Relaxed structures: I4/mmm Ba2ZnN2(001) on P-43m Cu3NbSe4(100)

4 cells of Ba2ZnN2(001) on 2 of Cu3NbSe4(100), with [100] along [011]; the film is strained by −4.1% and −4.1% in the plane and +3.9% along its normal. The learned potential PET-MAD placed the film on the substrate, for up to three pairs of terminations. DFT then relaxed up to 6 Å on each side of the interface, with the rest of the substrate held and the rest of the film rigid, and the same atoms of each slab alone.

The interface (32 Ba, 24 Cu, 32 N, 8 Nb, 32 Se and 16 Zn atoms), relaxed in r2SCAN+rVV10:
144
Lattice="5.6223 5.6223 0 -5.6223 5.6223 0 0 0 61.44" pbc="T T F"
Cu 2.804 2.813 6.631
Se -1.383 4.239 7.745
Se 1.382 7.003 7.742
Se 1.373 1.376 7.767
Se -1.377 9.865 7.765
Nb 2.81 8.432 9.077
Nb 2.809 2.81 9.216
Cu -0.012 2.856 9.168
Cu -2.77 5.608 9.166
Cu 2.76 5.633 9.168
Cu 0.01 8.381 9.167
Se 4.21 7.029 10.537
Se 1.406 9.831 10.537
Se 1.393 4.223 10.603
Se -1.401 7.014 10.601
Cu -2.811 2.811 11.96
Cu 2.811 2.811 11.96
Se 1.397 1.397 13.356
Se -1.397 4.226 13.356
Se 4.226 4.226 13.356
Se 1.397 7.019 13.356
Nb -2.811 2.811 14.771
Cu 0 2.811 14.771
Nb 2.811 2.811 14.771
Cu -2.811 5.622 14.771
Cu 2.811 5.622 14.771
Cu 0 8.433 14.771
Se -1.397 1.397 16.185
Se -4.226 4.226 16.185
Se 1.397 4.226 16.185
Se -1.397 7.019 16.185
Cu -2.811 2.811 17.582
Cu 2.811 2.811 17.582
Se 1.397 1.397 18.979
Se -1.397 4.226 18.979
Se 4.226 4.226 18.979
Se 1.397 7.019 18.979
Nb -2.811 2.811 20.393
Cu 0 2.811 20.393
Nb 2.811 2.811 20.393
Cu -2.811 5.622 20.393
Cu 2.811 5.622 20.393
Cu 0 8.433 20.393
Se -1.397 1.397 21.807
Se -4.226 4.226 21.807
Se 1.397 4.226 21.807
Se -1.397 7.019 21.807
Cu 2.807 2.808 23.214
Cu 2.808 8.43 23.172
Se -1.403 4.225 24.54
Se 1.39 7.015 24.536
Se 1.397 1.406 24.599
Se 4.208 4.213 24.602
Cu -0.008 2.839 25.955
Cu -2.793 5.622 25.952
Cu 2.773 5.619 25.955
Cu -0.012 8.396 25.952
Nb 2.801 8.432 25.96
Nb 2.802 2.809 26.056
Se 1.344 4.267 27.368
Se -1.364 6.97 27.367
Se 4.212 7.019 27.398
Se 1.381 9.845 27.391
Cu 2.786 8.43 28.729
Ba 0.088 2.823 30.286
Ba 2.791 5.503 30.288
Ba -2.85 5.737 30.284
Ba -0.144 8.419 30.287
N -2.801 2.838 30.572
N -0.007 0.012 30.859
N 2.802 2.822 30.879
N 0 5.64 30.879
Zn 2.755 8.417 32.388
Zn 2.755 2.794 32.67
Zn -0.057 5.606 32.667
Zn 5.565 5.606 32.651
N 2.727 8.401 34.196
N 2.724 2.777 34.487
N -0.089 5.588 34.498
N 5.534 5.587 34.484
Ba -0.088 2.781 34.627
Ba -2.892 5.585 34.627
Ba 2.731 5.601 34.626
Ba -0.071 8.405 34.625
Ba 2.728 2.781 37.136
Ba -0.083 5.592 37.136
Ba 5.539 5.592 37.136
Ba 2.728 8.403 37.136
N -0.083 2.778 37.416
N -2.895 5.589 37.416
N 2.728 5.589 37.416
N -0.083 8.4 37.416
Zn -0.084 2.781 39.238
Zn -2.895 5.592 39.238
Zn 2.727 5.592 39.238
Zn -0.084 8.403 39.238
N -0.082 2.78 41.06
N -2.893 5.591 41.06
N 2.729 5.591 41.06
N -0.082 8.403 41.06
Ba 2.729 2.783 41.337
Ba -0.082 5.594 41.337
Ba 5.54 5.594 41.337
Ba 2.729 8.405 41.337
Ba -0.083 2.781 43.843
Ba -2.894 5.592 43.843
Ba 2.728 5.592 43.843
Ba -0.083 8.403 43.843
N 2.728 2.778 44.124
N -0.083 5.589 44.124
N 5.539 5.589 44.124
N 2.728 8.4 44.124
Zn 2.728 2.781 45.946
Zn -0.084 5.592 45.946
Zn 5.539 5.592 45.946
Zn 2.728 8.403 45.946
N 2.729 2.78 47.767
N -0.082 5.591 47.767
N 5.541 5.591 47.767
N 2.73 8.403 47.767
Ba -0.082 2.783 48.044
Ba -2.893 5.594 48.044
Ba 2.729 5.594 48.044
Ba -0.082 8.405 48.044
Ba 2.726 2.781 50.531
Ba -0.085 5.593 50.531
Ba 5.537 5.593 50.531
Ba 2.726 8.404 50.531
N -0.089 2.783 50.751
N -2.9 5.594 50.751
N 2.722 5.594 50.751
N -0.089 8.405 50.751
Zn -0.079 2.781 52.564
Zn -2.89 5.592 52.564
Zn 2.732 5.592 52.564
Zn -0.079 8.403 52.564
N -0.067 2.777 54.366
N -2.878 5.589 54.366
N 2.744 5.589 54.366
N -0.067 8.4 54.366
Ba 2.743 2.786 54.858
Ba -0.068 5.597 54.858
Ba 5.554 5.597 54.858
Ba 2.743 8.408 54.858

The strained slab of I4/mmm Ba2ZnN2(001) alone (32 Ba, 32 N and 16 Zn atoms), relaxed in r2SCAN+rVV10:
80
Lattice="5.6223 5.6223 0 -5.6223 5.6223 0 0 0 38.4" pbc="T T F"
Ba -0.065 2.727 6.975
Ba -2.88 5.534 6.975
Ba 2.745 5.539 6.975
Ba -0.07 8.346 6.975
N -0.042 5.516 7.386
N -2.854 8.327 7.386
N 2.769 8.327 7.386
N -0.042 11.138 7.386
Zn 2.728 2.74 9.196
Zn -0.084 5.551 9.196
Zn 5.539 5.551 9.196
Zn 2.728 8.362 9.196
N 2.703 2.761 11.019
N -0.108 5.572 11.019
N 5.514 5.572 11.019
N 2.703 8.383 11.019
Ba -0.104 2.756 11.261
Ba -2.914 5.568 11.261
Ba 2.707 5.568 11.261
Ba -0.103 8.379 11.261
Ba 2.7 2.763 13.745
Ba -0.111 5.574 13.745
Ba 5.512 5.574 13.745
Ba 2.7 8.385 13.745
N -0.111 2.76 14.025
N -2.922 5.572 14.025
N 2.7 5.572 14.025
N -0.111 8.383 14.025
Zn -0.112 2.763 15.847
Zn -2.923 5.574 15.847
Zn 2.7 5.574 15.847
Zn -0.111 8.386 15.847
N -0.11 2.763 17.669
N -2.921 5.574 17.669
N 2.702 5.574 17.669
N -0.11 8.385 17.669
Ba 2.701 2.765 17.946
Ba -0.11 5.576 17.946
Ba 5.512 5.576 17.946
Ba 2.701 8.387 17.946
Ba -0.111 2.763 20.452
Ba -2.922 5.574 20.452
Ba 2.7 5.574 20.452
Ba -0.111 8.385 20.452
N 2.7 2.76 20.733
N -0.111 5.572 20.733
N 5.511 5.572 20.733
N 2.7 8.383 20.733
Zn 2.7 2.763 22.554
Zn -0.112 5.574 22.554
Zn 5.511 5.574 22.554
Zn 2.7 8.386 22.554
N 2.702 2.763 24.376
N -0.11 5.574 24.376
N 5.513 5.574 24.376
N 2.702 8.385 24.376
Ba -0.11 2.765 24.653
Ba -2.921 5.576 24.653
Ba 2.701 5.576 24.653
Ba -0.11 8.387 24.653
Ba 2.698 2.764 27.14
Ba -0.113 5.575 27.14
Ba 5.51 5.575 27.14
Ba 2.698 8.386 27.14
N -0.116 2.765 27.36
N -2.928 5.576 27.36
N 2.695 5.576 27.36
N -0.116 8.387 27.36
Zn -0.107 2.764 29.173
Zn -2.918 5.575 29.173
Zn 2.704 5.575 29.173
Zn -0.107 8.386 29.173
N -0.095 2.76 30.975
N -2.906 5.571 30.975
N 2.717 5.571 30.975
N -0.094 8.382 30.975
Ba 2.715 2.768 31.466
Ba -0.096 5.58 31.466
Ba 5.527 5.579 31.466
Ba 2.715 8.391 31.466
